Relaxed structures from a DFT study of these cases:
- MoCl5 adsorbed on a full inhibitor layer of diethyl sulfide (bound by Et2S → C2H5S* + C2H5*; 2.7 per nm²) on bare W(110)
- the reaction MoCl5 → MoCl4* + Cl* at a full inhibitor layer of diethyl sulfide (bound by Et2S → C2H5S* + C2H5*; 2.7 per nm²) on bare W(110)
- MoCl5 adsorbed on a full inhibitor layer of diethyl sulfide (bound by Et2S → C2H5S* + C2H5*; 2.7 per nm²), less one molecule per cell, on bare W(110)
- the reaction MoCl5 → MoCl4* + Cl* at a full inhibitor layer of diethyl sulfide (bound by Et2S → C2H5S* + C2H5*; 2.7 per nm²), less one molecule per cell, on bare W(110)

They can include metastable forms and reference structures, such as a clean host or a free molecule. Learned potentials proposed many of the starting structures, and made any amorphous part.

A slab (C12Cl5H30MoS3W84, net moment 0.7 μB), relaxed in r2SCAN+rVV10 with the first 42 atoms held:
135
Lattice="12.9382 0 0 -5.9863 11.47 0 0 0 25" pbc="T T F"
W 3.862 0.273 6
W 11.586 0.819 6
W 6.373 1.365 6
W 1.159 1.912 6
W 8.883 2.458 6
W 3.669 3.004 6
W -1.545 3.55 6
W 6.179 4.096 6
W 0.965 4.643 6
W 8.69 5.189 6
W 3.476 5.735 6
W -1.738 6.281 6
W 5.986 6.827 6
W 0.772 7.374 6
W 8.497 7.92 6
W 3.283 8.466 6
W -1.931 9.012 6
W 5.793 9.558 6
W 0.579 10.104 6
W -4.635 10.651 6
W 3.09 11.197 6
W 0 0 8.235
W 7.724 0.546 8.235
W 2.51 1.092 8.235
W 10.235 1.639 8.235
W 5.021 2.185 8.235
W -0.193 2.731 8.235
W 7.531 3.277 8.235
W 2.317 3.823 8.235
W 10.042 4.37 8.235
W 4.828 4.916 8.235
W -0.386 5.462 8.235
W 7.338 6.008 8.235
W 2.124 6.554 8.235
W -3.09 7.101 8.235
W 4.635 7.647 8.235
W -0.579 8.193 8.235
W 7.145 8.739 8.235
W 1.931 9.285 8.235
W -3.283 9.832 8.235
W 4.441 10.378 8.235
W -0.772 10.924 8.235
W -4.635 10.646 10.442
W 3.86 0.277 10.462
W 11.588 0.824 10.457
W 6.376 1.361 10.474
W 1.166 1.911 10.475
W 8.873 2.441 10.479
W 3.663 3.016 10.459
W -1.538 3.559 10.486
W 6.194 4.091 10.451
W 0.976 4.657 10.457
W 8.693 5.206 10.503
W 3.474 5.741 10.467
W -1.74 6.277 10.48
W 5.988 6.817 10.509
W 0.751 7.379 10.463
W 8.475 7.927 10.474
W 3.279 8.436 10.47
W -1.937 9.013 10.467
W 5.791 9.55 10.477
W 0.591 10.121 10.474
W 3.102 11.184 10.459
W 5.037 2.131 12.583
W -0.158 2.789 12.624
W 7.588 3.295 12.622
W -0.618 8.285 12.603
W 1.907 9.286 12.635
W -3.249 9.887 12.619
W 4.451 10.334 12.566
W -5.97 11.465 12.626
W 2.504 1.122 12.671
W 10.278 1.622 12.669
W 2.357 3.854 12.666
W 9.994 4.294 12.681
W 4.844 4.886 12.666
W -0.403 5.453 12.72
W 7.284 5.994 12.705
W 2.038 6.586 12.688
W -3.094 7.119 12.687
W 7.144 8.731 12.704
W -0.825 10.913 12.692
W 7.801 0.439 12.778
W 4.537 7.627 12.751
S 11.986 1.29 14.391
S 6.671 1.899 14.374
S -2.113 5.699 14.427
C 8.033 7.437 14.418
H -2.773 9.596 14.543
C -1.644 9.836 14.492
H -3.809 7.476 14.636
H 1.984 9.362 14.645
H 6.89 9.413 14.639
H -1.22 8.824 14.733
C 2.069 10.504 14.651
Cl 2.439 2.52 14.822
Mo 3.444 5.505 14.837
H 7.728 6.479 14.881
Cl 5.821 4.963 15.017
Cl 1.113 6.222 15.015
H 4.242 10.499 15.028
Cl 4.27 7.724 15.241
C 7.426 8.592 15.221
H 1.179 10.736 15.234
C 3.295 10.796 15.511
H 4.202 0.254 15.586
H 9.368 0.393 15.716
H -4.747 9.148 15.766
C -1.452 10.698 15.756
H 6.658 8.221 15.897
H 8.997 2.485 16.027
H -0.408 10.716 16.067
H 0.488 0.979 16.238
C -0.549 1.317 16.205
C 6.886 2.057 16.215
H -0.082 3.407 16.321
H 7.984 3.904 16.253
C -2.23 5.776 16.288
H 9.728 5.365 16.532
H -2.771 7.872 16.464
H 3.261 10.249 16.46
H 11.742 0.557 16.648
H 6.947 1.032 16.583
H 5.962 2.517 16.57
C 8.118 2.865 16.552
H -1.456 5.095 16.631
H -1.031 7.55 16.582
H -2.026 10.292 16.596
H 11.164 3.007 16.695
C -0.739 2.683 16.808
C -2.022 7.171 16.834
Cl 3.298 4.914 17.161
H 8.302 2.828 17.629
H -0.498 2.665 17.874
H -2.103 7.14 17.923
